Relaxed surfaces of Nd3GdAl4O12 (Pm)

Miller indices refer to the conventional cell with roughly a = 5.3 Å, b = 7.5 Å, c = 5.4 Å, beta = 90.1°. A slab's termination, or an adsorbate's site, needn't be the most stable one. Unless it was free, the lattice is the bulk crystal's, which may come from another functional.

A (121) slab (16 Al, 4 Gd, 12 Nd and 48 O atoms, net moment 28 μB), relaxed in r2SCAN with the first 32 atoms held:
80
Lattice="7.5091 0 0 -0.033 10.5989 0 0 0 25.8629" pbc="T T F"
O 0.042 7.878 11.291
O 0.055 2.406 11.516
Nd 0.095 5.369 11.544
Al 1.936 2.677 11.602
Al 5.691 2.671 11.608
Gd 3.914 5.361 11.552
Al 1.919 7.956 11.593
Al 5.674 7.961 11.587
Nd 7.466 10.585 11.628
O 3.813 2.973 11.686
Nd 3.747 10.554 11.659
O 3.793 8.047 11.858
O 5.557 1.179 12.764
O 1.659 4.109 12.803
O 5.797 6.471 12.752
O 1.701 9.448 12.764
O 2.059 1.51 13.091
O 5.943 3.801 13.112
O 1.786 6.798 13.083
O 5.93 9.152 13.059
O 3.813 5.226 13.94
Gd 0.176 2.709 14.202
Nd 3.866 2.717 14.194
Al 1.936 5.309 14.237
Al 5.691 5.304 14.243
O 3.793 10.353 14.166
Al 1.952 0.019 14.257
Al 5.707 0.025 14.252
O 0.075 0.321 14.335
Nd 0.009 7.901 14.309
Nd 3.728 7.933 14.278
O 0.055 5.395 14.508
O 1.899 1.674 7.941
O 5.741 3.639 7.957
O 1.886 7.02 7.956
O 5.789 8.897 7.967
O 3.788 10.528 8.733
O 3.773 5.197 8.831
Nd 3.785 7.999 8.814
Nd 0.018 2.598 8.941
Nd 3.762 2.683 8.87
Gd 0.053 7.959 8.919
Al 1.983 0.217 9.019
Al 5.664 5.107 9.006
O 0.01 5.508 9
Al 1.936 5.542 9.013
Al 5.633 10.387 9.012
O 0.055 0.053 9.054
O 5.531 1.481 9.988
O 1.819 3.861 9.974
O 5.45 6.768 10.03
O 1.983 9.141 9.983
O 2.141 1.187 10.53
O 5.565 9.466 10.549
O 5.751 4.191 10.559
O 2.142 6.448 10.56
O 5.507 1.504 15.303
O 2.019 3.805 15.295
O 5.515 6.799 15.32
O 1.822 9.108 15.3
O 2.139 6.506 15.841
O 5.774 9.426 15.847
O 2.141 1.188 15.866
O 5.608 4.139 15.866
Al 5.655 2.445 16.81
O 0.073 2.603 16.768
Al 1.989 2.861 16.828
Gd 3.886 0.006 16.949
Nd 0.117 0.074 16.896
Nd 0.05 5.318 16.946
O 0.088 7.841 16.893
Al 5.663 7.761 16.851
Al 1.957 8.213 16.854
O 3.835 8.132 16.991
O 3.833 2.738 17.092
Nd 3.823 5.267 17.056
O 5.698 0.961 17.868
O 1.861 4.317 17.914
O 5.672 6.307 17.935
O 1.931 9.706 17.875

A (121) slab (24 Al, 6 Gd, 18 Nd and 72 O atoms, net moment 42 μB), relaxed in r2SCAN with the first 48 atoms held:
120
Lattice="7.5091 0 0 -0.033 10.5989 0 0 0 31.1623" pbc="T T F"
O 5.557 1.179 12.764
O 1.659 4.109 12.803
O 5.797 6.471 12.752
O 1.701 9.448 12.764
O 2.059 1.51 13.091
O 5.943 3.801 13.112
O 1.786 6.798 13.083
O 5.93 9.152 13.059
O 3.813 5.226 13.94
Gd 0.176 2.709 14.202
Nd 3.866 2.717 14.194
Al 1.936 5.309 14.237
Al 5.691 5.304 14.243
O 3.793 10.353 14.166
Al 1.952 0.019 14.257
Al 5.707 0.025 14.252
O 0.075 0.321 14.335
Nd 0.009 7.901 14.309
Nd 3.728 7.933 14.278
O 0.055 5.395 14.508
O 2.059 3.819 15.402
O 5.472 6.796 15.413
O 1.786 9.126 15.414
O 5.43 1.457 15.453
O 5.557 4.145 15.733
O 2.192 6.5 15.709
O 5.797 9.457 15.74
O 2.205 1.148 15.761
O 0.075 2.573 16.59
Nd 0.128 0.065 16.844
O 0.055 7.701 16.816
Gd 3.947 0.057 16.852
Al 1.952 2.651 16.892
Al 5.707 2.656 16.887
Nd -0.01 5.281 16.927
Al 1.936 7.971 16.902
Al 5.691 7.965 16.907
Nd 3.78 5.249 16.959
O 3.813 8.268 16.985
O 3.826 2.742 17.157
O 5.83 1.167 18.052
O 1.734 4.144 18.063
O 5.557 6.474 18.064
O 1.659 9.404 18.103
O 1.819 1.493 18.383
O 5.963 3.848 18.359
O 2.059 6.805 18.39
O 5.943 9.095 18.411
O 1.908 1.678 7.938
O 5.731 3.642 7.954
O 1.872 7.023 7.97
O 5.772 8.889 7.976
O 3.77 5.212 8.826
Nd 3.773 7.991 8.847
O 3.781 10.525 8.767
Nd 0.021 2.611 8.924
Nd 3.766 2.689 8.873
Gd 0.034 7.945 8.931
O 0.047 0.067 9.031
Al 1.972 0.217 9.012
Al 5.655 5.11 9.008
O 0.009 5.477 9.003
Al 1.932 5.54 9.019
Al 5.633 10.383 9.012
O 5.539 1.482 9.993
O 1.836 3.855 9.973
O 5.473 6.767 10.025
O 1.943 9.145 9.986
O 2.107 1.173 10.534
O 5.717 4.195 10.56
O 2.126 6.438 10.567
O 5.594 9.474 10.555
O 0.04 7.859 11.32
O 0.049 2.463 11.486
Nd 0.013 0.012 11.603
Al 1.934 2.682 11.585
Al 5.688 2.663 11.594
Nd 0.076 5.347 11.559
Gd 3.899 5.354 11.57
Al 1.896 7.963 11.593
Al 5.687 7.959 11.593
O 3.801 2.932 11.659
Nd 3.751 10.561 11.654
O 3.79 8.043 11.797
O 3.817 10.524 19.315
Al 1.949 -0.001 19.536
O 3.834 5.095 19.506
Gd 0.135 7.967 19.54
Nd 3.859 8.008 19.496
Nd 0.058 2.62 19.606
Nd 3.773 2.63 19.573
Al 1.952 5.328 19.566
Al 5.713 5.311 19.563
O 0.087 5.557 19.647
Al 5.719 10.593 19.556
O 0.095 0.112 19.804
O 5.564 1.506 20.62
O 1.884 3.804 20.605
O 5.567 6.827 20.584
O 1.984 9.088 20.593
O 5.798 4.127 21.144
O 2.156 1.209 21.154
O 2.12 6.483 21.169
O 5.654 9.433 21.168
Al 5.667 7.737 22.115
O 0.079 7.888 22.108
Al 1.988 8.157 22.131
Al 5.703 2.458 22.152
O 0.12 2.562 22.199
Al 1.997 2.904 22.157
Gd 3.875 5.288 22.239
Nd 0.116 5.356 22.214
Nd 0.102 0.021 22.252
O 3.875 2.82 22.297
O 3.841 8.032 22.346
Nd 3.837 10.568 22.323
O 5.714 0.998 23.23
O 1.973 4.397 23.183
O 5.683 6.247 23.162
O 1.888 9.616 23.212
